Relaxed surfaces of Si6O9N2 (R-3c)

Miller indices refer to the conventional cell with roughly a = 7.7 Å, c = 25.8 Å. A slab's termination, or an adsorbate's site, needn't be the most stable one. Unless it was free, the lattice is the bulk crystal's, which may come from another functional.

A (10-14) slab (12 N, 54 O and 36 Si atoms), relaxed in r2SCAN+rVV10:
102
Lattice="7.7014 0 0 0 12.2874 0 0 0 27.5277" pbc="T T F"
O 3.375 1.145 6.818
O 0.109 3.88 7.245
O 7.618 10.235 7.181
Si 3.721 0.175 7.948
O 2.422 5.509 7.898
O 5.275 11.763 7.934
O 5.189 5.095 8.121
O 2.547 11.237 8.181
Si 6.551 4.076 8.343
Si 1.284 4.338 8.34
Si 1.177 10.4 8.287
Si 6.403 10.668 8.26
Si 3.862 5.896 8.475
O 1.675 8.864 8.668
O 5.924 2.68 8.773
O 5.48 9.403 8.768
O 2.329 3.352 9.053
N 7.697 4.806 9.401
N 3.876 7.294 9.397
N 7.682 10.988 9.412
O 6.604 7.236 9.536
N 3.808 1.073 9.553
O 1.041 1.204 9.579
Si 5.357 8.205 9.808
Si 2.417 1.961 9.923
Si 2.311 8.043 9.883
Si 5.287 1.779 9.99
Si 0.119 0.101 10.311
Si 7.593 6.216 10.292
O 1.394 6.805 10.35
O 6.339 0.687 10.511
O 5.183 2.841 11.232
O 2.505 8.988 11.172
O 5.289 8.626 11.362
O 2.397 2.372 11.501
O 6.955 5.963 11.742
O 0.795 12.102 11.755
O 1.285 4.515 12.567
O 6.421 10.689 12.572
Si 5.257 3.012 12.834
Si 2.264 3.249 12.835
Si 2.437 9.161 12.79
Si 5.431 9.43 12.772
Si 7.55 5.115 12.992
Si 0.168 11.275 12.989
N 3.873 9.991 13.24
N 3.817 3.847 13.27
O 6.522 3.913 13.307
O 1.171 10.038 13.292
O 2.27 7.705 13.485
O 5.438 1.605 13.62
O 6.114 8.489 13.908
O 1.581 2.389 14.042
O 2.679 0.056 14.236
O 5.03 6.181 14.22
N 7.679 0.103 14.288
N 0.034 6.247 14.257
Si 4.002 4.979 14.536
Si 3.683 11.107 14.539
Si 1.414 0.932 14.738
Si 1.587 6.845 14.693
Si 6.295 7.082 14.694
Si 6.121 0.664 14.756
O 2.566 5.579 14.961
O 5.131 11.692 14.955
O 4.597 4.131 15.786
O 3.055 10.28 15.773
O 1.453 7.722 16.027
O 6.263 1.468 16.165
O 6.369 7.253 16.295
O 1.346 1.106 16.355
O 5.213 9.407 17.017
O 2.456 3.289 17.177
Si 3.959 3.878 17.236
Si 3.732 9.993 17.217
Si 6.265 8.315 17.538
Si 1.539 2.05 17.645
Si 1.434 8.133 17.605
Si 6.195 1.888 17.72
O 2.81 8.89 17.949
O 4.949 2.858 17.992
N 0.042 9.021 17.975
N 7.676 2.8 18.131
N 3.855 5.288 18.126
N 3.87 11.393 18.115
O 1.522 6.742 18.475
O 6.072 0.691 18.76
O 5.628 7.414 18.755
O 2.175 1.23 18.859
Si 7.69 4.198 19.053
Si 2.567 5.756 19.187
Si 5.001 6.018 19.185
Si 2.674 11.981 19.24
O 1.303 11.145 19.347
Si 5.149 11.714 19.268
O 6.363 4.999 19.407
O 1.428 4.585 19.63
Si 0.13 9.919 19.58
O 6.277 10.619 19.593
O 3.741 6.214 20.283
O 3.934 12.146 20.347
O 0.476 8.949 20.709

A (10-14) slab (12 N, 54 O and 36 Si atoms), relaxed in r2SCAN+rVV10 with the first 38 atoms held:
102
Lattice="7.7014 0 0 0 12.2874 0 0 0 27.2686" pbc="T T F"
O 5.214 0.388 11.203
O 2.487 6.532 11.203
O 7.011 3.072 11.463
O 0.691 9.216 11.463
O 5.214 5.756 11.722
O 2.487 11.9 11.722
O 1.332 1.836 12.584
O 6.37 7.98 12.584
Si 5.263 0.429 12.82
Si 2.438 6.573 12.82
Si 7.562 2.453 12.854
Si 0.139 8.597 12.854
Si 2.299 0.604 12.986
Si 5.402 6.747 12.986
O 6.546 1.282 13.314
O 1.155 7.425 13.314
N 3.851 1.177 13.449
O 2.271 5.052 13.351
N 3.851 7.321 13.449
O 5.431 11.196 13.351
N 0 3.65 14.078
N 0 9.793 14.078
O 5.006 3.545 14.214
O 6.121 5.918 14.177
O 2.695 9.689 14.214
O 1.58 12.062 14.177
Si 1.551 4.223 14.542
Si 6.15 10.367 14.542
Si 3.99 2.374 14.674
Si 6.289 4.398 14.708
Si 3.712 8.518 14.674
Si 1.412 10.541 14.708
O 2.519 2.991 14.943
O 5.183 9.135 14.943
O 1.364 5.215 15.806
O 6.338 11.359 15.806
O 4.541 1.755 16.065
O 3.16 7.899 16.065
O 4.349 4.868 7.009
O 3.352 11.012 7.009
O 0.305 1.18 7.225
O 7.396 7.323 7.225
O 2.619 2.896 7.805
O 5.082 9.039 7.805
O 5.315 2.563 8.007
Si 4.068 3.672 8.002
O 2.387 8.707 8.007
Si 3.633 9.816 8.002
Si 6.665 1.628 8.184
Si 1.037 7.772 8.184
Si 1.458 1.851 8.267
Si 6.244 7.994 8.267
O 6.053 0.219 8.749
O 1.648 6.362 8.749
N 0.113 2.506 9.098
N 7.589 8.649 9.098
O 2.312 0.907 9.308
O 5.39 7.051 9.308
N 3.884 4.749 9.496
N 3.818 10.892 9.496
O 6.634 4.875 9.667
O 1.068 11.019 9.667
Si 2.365 5.516 9.917
Si 5.337 11.66 9.917
Si 5.277 5.629 10.054
Si 2.425 11.773 10.054
Si 7.653 3.745 10.155
Si 0.049 9.889 10.155
O 1.399 4.354 10.479
O 6.302 10.498 10.479
O 6.423 4.442 16.353
O 1.278 10.586 16.353
O 2.422 0.486 17.145
O 5.279 6.63 17.145
Si 3.891 1.094 17.348
Si 3.81 7.237 17.348
Si 1.453 5.363 17.429
Si 6.249 11.507 17.429
Si 6.249 5.437 17.612
Si 1.452 11.581 17.612
O 2.797 6.114 17.881
O 4.905 12.258 17.881
N 7.635 0.059 18.088
N 0.066 6.203 18.088
O 1.553 3.978 18.276
O 6.148 10.122 18.276
N 3.763 2.344 18.421
N 3.938 8.488 18.421
Si 7.556 1.665 18.804
O 5.584 4.58 18.829
Si 0.145 7.808 18.804
O 2.117 10.723 18.829
Si 2.437 3.003 19.238
Si 5.264 9.147 19.238
Si 4.896 3.202 19.349
Si 2.805 9.345 19.349
O 6.2 2.183 19.625
O 1.501 8.327 19.625
O 1.242 1.945 19.677
O 6.459 8.089 19.677
O 3.563 3.651 20.323
O 4.139 9.795 20.323

A (10-11) slab (8 N, 36 O and 24 Si atoms), relaxed in r2SCAN+rVV10 with the first 30 atoms held:
68
Lattice="7.7014 0 0 -3.8507 8.7659 0 0 0 26.5894" pbc="T T F"
N 3.851 0.041 10.986
O -2.695 8.647 11.046
O 6.121 1.617 11.103
Si 6.289 3.19 11.449
O 2.519 7.792 11.376
Si 5.402 0.286 11.681
Si 1.551 3.251 11.682
O 4.541 6.152 11.682
Si 2.438 0.347 11.914
O 2.519 4.511 11.988
O 2.271 1.92 12.26
O 5.006 3.656 12.317
N 0 3.496 12.378
Si 3.99 4.894 12.541
O 5.214 0.466 13.278
O -1.364 8.3 13.312
Si -0.139 3.872 14.049
N 3.851 5.27 14.211
O -1.155 5.11 14.272
O 1.58 6.846 14.329
O 1.332 4.255 14.602
Si 1.412 8.419 14.675
O -0.691 2.614 14.908
Si 2.299 5.515 14.907
Si -1.551 8.48 14.908
Si -2.438 5.576 15.14
O 1.332 0.974 15.213
O 6.546 0.119 15.543
O -2.271 7.149 15.486
N 0 8.725 15.604
O 3.64 6.939 7.076
O 2.727 3.455 7.722
N 0.01 3.56 7.722
O 5.394 5.119 7.845
Si 3.735 2.357 8.122
O 5.265 2.555 8.131
Si -2.749 6.628 8.159
Si 2.499 6.897 8.335
Si -1.409 3.869 8.413
O 3.175 0.96 8.509
Si 1.338 3.957 8.542
O 1.66 5.554 8.599
O 1.327 8.038 8.611
O -1.319 7.348 8.662
Si -0.154 8.341 9.242
N 3.833 6.955 9.365
O 1.51 3.236 10.045
O -1.448 4.009 10.059
Si 3.991 7.418 10.914
Si -0.14 1.348 15.675
O 5.299 4.757 16.531
O 2.341 5.53 16.544
N 0.017 1.811 17.224
Si 4.005 0.425 17.347
O 5.17 1.418 17.927
O 2.523 0.728 17.978
O 2.191 3.212 17.99
Si 2.512 4.809 18.048
O 0.676 7.806 18.08
Si 5.259 4.897 18.177
Si 1.351 1.869 18.255
Si 6.599 2.138 18.431
O -1.415 6.211 18.458
Si 0.116 6.409 18.467
O -1.543 3.647 18.744
N 3.84 5.206 18.868
O 1.124 5.311 18.867
O 0.21 1.826 19.513

A (11-20) slab (12 N, 54 O and 36 Si atoms), relaxed in r2SCAN+rVV10 with the first 42 atoms held:
102
Lattice="9.5744 0 0 3.3796 11.8135 0 0 0 25.2721" pbc="T T F"
Si 5.814 8.648 10.572
Si 8.83 9.073 10.572
N 7.988 1.678 10.711
N 3.276 4.228 10.711
N 9.678 7.585 10.711
N 4.966 10.135 10.711
Si 4.124 2.741 10.85
Si 7.14 3.166 10.85
O 5.632 2.953 11.401
O 3.36 1.741 11.866
O 7.904 4.165 11.866
O 5.904 7.981 12.043
O 8.74 9.74 12.043
O 0.356 0.302 12.074
Si 8.388 0.786 12.123
Si 2.876 5.121 12.123
O 10.908 5.605 12.074
O 3.806 6.436 12.291
Si 9.966 6.906 12.262
Si 4.678 10.814 12.262
O 10.838 11.284 12.291
O 8.593 6.436 12.981
Si 5.178 6.906 13.01
Si 9.465 10.814 13.01
O 6.051 11.284 12.981
Si 3.601 0.786 13.149
Si 7.664 5.121 13.149
O 5.143 0.302 13.198
O 6.121 5.605 13.198
O 10.691 7.981 13.23
O 3.953 9.74 13.23
O 8.147 1.741 13.406
O 3.117 4.165 13.406
O 0.845 2.953 13.871
Si 8.912 2.741 14.422
Si 2.353 3.166 14.422
N 3.201 1.678 14.561
N 8.063 4.228 14.561
N 4.891 7.585 14.561
N 9.753 10.135 14.561
Si 10.601 8.648 14.701
Si 4.042 9.073 14.701
N 4.749 7.345 7.02
N 9.895 10.375 7.02
O 4.531 0.76 7.333
O 6.733 5.147 7.333
Si 5.298 5.929 7.546
Si 9.346 11.791 7.546
O 9.863 7.748 8.062
Si 4.15 8.445 8.143
Si 10.494 9.275 8.143
O 4.781 9.972 8.062
O 8.63 2.906 8.247
O 2.634 3.001 8.247
O 6.993 0.979 8.261
O 4.272 4.927 8.261
O 2.535 8.86 8.274
Si 3.447 1.531 8.375
Si 7.817 4.375 8.375
O 2.444 0.392 8.881
O 8.821 5.514 8.881
O 9.494 0.229 9.041
Si 8.368 1.415 9.033
Si 2.896 4.492 9.033
O 1.77 5.678 9.041
Si 9.971 6.618 9.212
Si 4.673 11.102 9.212
O 4.478 1.912 9.529
O 6.786 3.994 9.529
O 4.834 7.816 9.57
O 9.81 9.904 9.57
O 7.322 8.86 10.003
O 2.535 8.86 15.269
O 9.266 1.912 15.743
O 1.999 3.994 15.743
O 9.621 7.816 15.702
O 5.023 9.904 15.702
Si 5.184 6.618 16.06
Si 9.46 11.102 16.06
O 4.707 0.229 16.231
Si 3.581 1.415 16.239
Si 7.684 4.492 16.239
O 6.557 5.678 16.231
O 7.231 0.392 16.391
O 4.033 5.514 16.391
Si 8.234 1.531 16.897
Si 3.03 4.375 16.897
O 2.205 0.979 17.012
O 3.843 2.906 17.025
O 7.421 3.001 17.025
O 9.059 4.927 17.012
O 7.322 8.86 16.999
Si 8.937 8.445 17.129
Si 5.707 9.275 17.129
O 5.076 7.748 17.21
O 9.568 9.972 17.21
Si 10.085 5.929 17.726
Si 4.559 11.791 17.726
O 9.318 0.76 17.939
O 1.946 5.147 17.939
N 9.536 7.345 18.252
N 5.108 10.375 18.252

A (01-18) slab (16 N, 72 O and 48 Si atoms), relaxed in r2SCAN+rVV10 with the first 46 atoms held:
136
Lattice="7.7014 0 0 0 19.7035 0 0 0 25.2435" pbc="T T F"
Si 0.139 9.836 10.825
Si 7.562 19.688 10.825
O 5.431 6.287 10.929
O 2.271 16.139 10.929
O 2.519 2.129 11.067
O 5.183 11.981 11.067
O 6.37 9.365 11.306
O 1.332 19.217 11.306
O 1.58 5.207 11.444
O 6.121 15.059 11.444
Si 3.99 1.657 11.548
Si 3.712 11.509 11.548
O 1.155 9.849 12.084
O 6.546 19.701 12.084
N 3.851 0.087 12.23
O 2.487 7.559 12.167
N 3.851 9.939 12.23
O 5.214 17.411 12.167
Si 5.263 6.242 12.539
Si 2.438 16.093 12.539
O 4.541 2.737 12.622
Si 2.299 6.024 12.643
Si 5.402 9.301 12.6
O 3.16 12.589 12.622
Si 5.402 15.876 12.643
Si 2.299 19.153 12.6
Si 2.438 9.084 12.704
Si 5.263 18.935 12.704
N 3.851 5.387 13.014
N 3.851 15.238 13.014
O 5.214 7.767 13.076
O 2.487 17.618 13.076
O 6.546 5.476 13.16
O 1.155 15.328 13.16
Si 3.99 3.816 13.696
Si 3.712 13.668 13.696
O 1.58 0.267 13.799
O 6.121 10.118 13.799
O 1.332 5.96 13.938
O 6.37 15.812 13.938
O 2.519 3.345 14.176
O 5.183 13.196 14.176
O 2.271 9.038 14.314
O 5.431 18.89 14.314
Si 7.562 5.489 14.418
Si 0.139 15.341 14.418
O 4.001 9.757 6.895
O 3.182 7.353 6.953
O 3.598 19.404 7.093
O 1.078 8.338 7.493
Si 2.651 8.959 7.586
O 6.045 18.021 7.69
O 1.898 10.655 8.035
O 1.065 18.303 8.041
Si 4.904 19.153 8.079
O 5.722 0.895 8.232
O 6.297 8.501 8.212
Si 4.942 9.441 8.215
Si 2.44 19.205 8.277
O 5.025 5.97 8.401
Si 3.693 6.922 8.409
O 2.37 15.867 8.452
Si 0.04 7.868 8.627
Si 7.359 17.657 8.601
O 2.106 1.023 8.735
O 5.411 10.946 8.698
O 1.322 13.391 8.785
Si 1.125 14.946 8.803
N 3.708 8.552 9.046
N 7.412 15.874 8.976
O 2.631 5.995 9.219
N 7.626 6.128 9.214
Si 1.535 11.674 9.187
N 3.611 18.3 9.228
O 1.34 3.685 9.31
O 6.169 13.516 9.268
Si 6.138 2.108 9.398
O 6.096 3.758 9.4
Si 6.039 5.5 9.545
O 4.688 15.83 9.511
Si 3.297 16.645 9.604
Si 6.127 11.916 9.749
Si 1.511 2.157 9.787
Si 1.347 5.283 9.807
Si 6.051 15.023 9.818
O 0.649 8.616 9.935
N 0.037 11.365 10.029
O 7.012 18.419 9.974
N 7.625 1.52 10.079
O 4.969 1.588 10.341
O 2.708 11.699 10.296
O 4.994 3.627 14.948
O 2.733 13.737 14.902
N 7.664 3.96 15.214
N 0.076 13.805 15.165
O 7.053 6.709 15.309
O 0.69 16.61 15.269
Si 1.651 0.302 15.426
Si 6.354 10.042 15.436
Si 1.574 3.409 15.495
Si 6.19 13.169 15.457
Si 4.405 18.384 15.639
Si 1.663 9.826 15.698
O 3.014 19.199 15.733
O 1.606 11.568 15.843
Si 1.563 13.217 15.846
O 6.361 11.64 15.934
O 1.532 1.809 15.976
N 0.075 9.197 16.029
O 5.07 9.33 16.025
N 4.09 16.729 16.016
Si 6.167 3.651 16.056
N 3.993 6.774 16.197
N 0.289 19.155 16.267
Si 6.577 0.38 16.44
O 6.38 1.935 16.458
O 2.29 4.379 16.545
O 5.595 14.302 16.509
Si 7.661 7.457 16.617
Si 0.342 17.372 16.643
Si 4.009 8.404 16.835
O 2.677 9.355 16.842
O 5.331 19.162 16.792
Si 2.759 5.884 17.028
O 1.404 6.824 17.032
O 1.979 14.43 17.012
Si 5.261 15.824 16.966
O 5.804 4.67 17.208
Si 2.797 15.876 17.164
O 6.637 16.726 17.202
O 1.656 17.008 17.553
Si 5.051 6.366 17.658
O 6.623 6.988 17.751
O 4.103 15.624 18.151
O 3.7 5.568 18.348
O 4.52 7.972 18.291
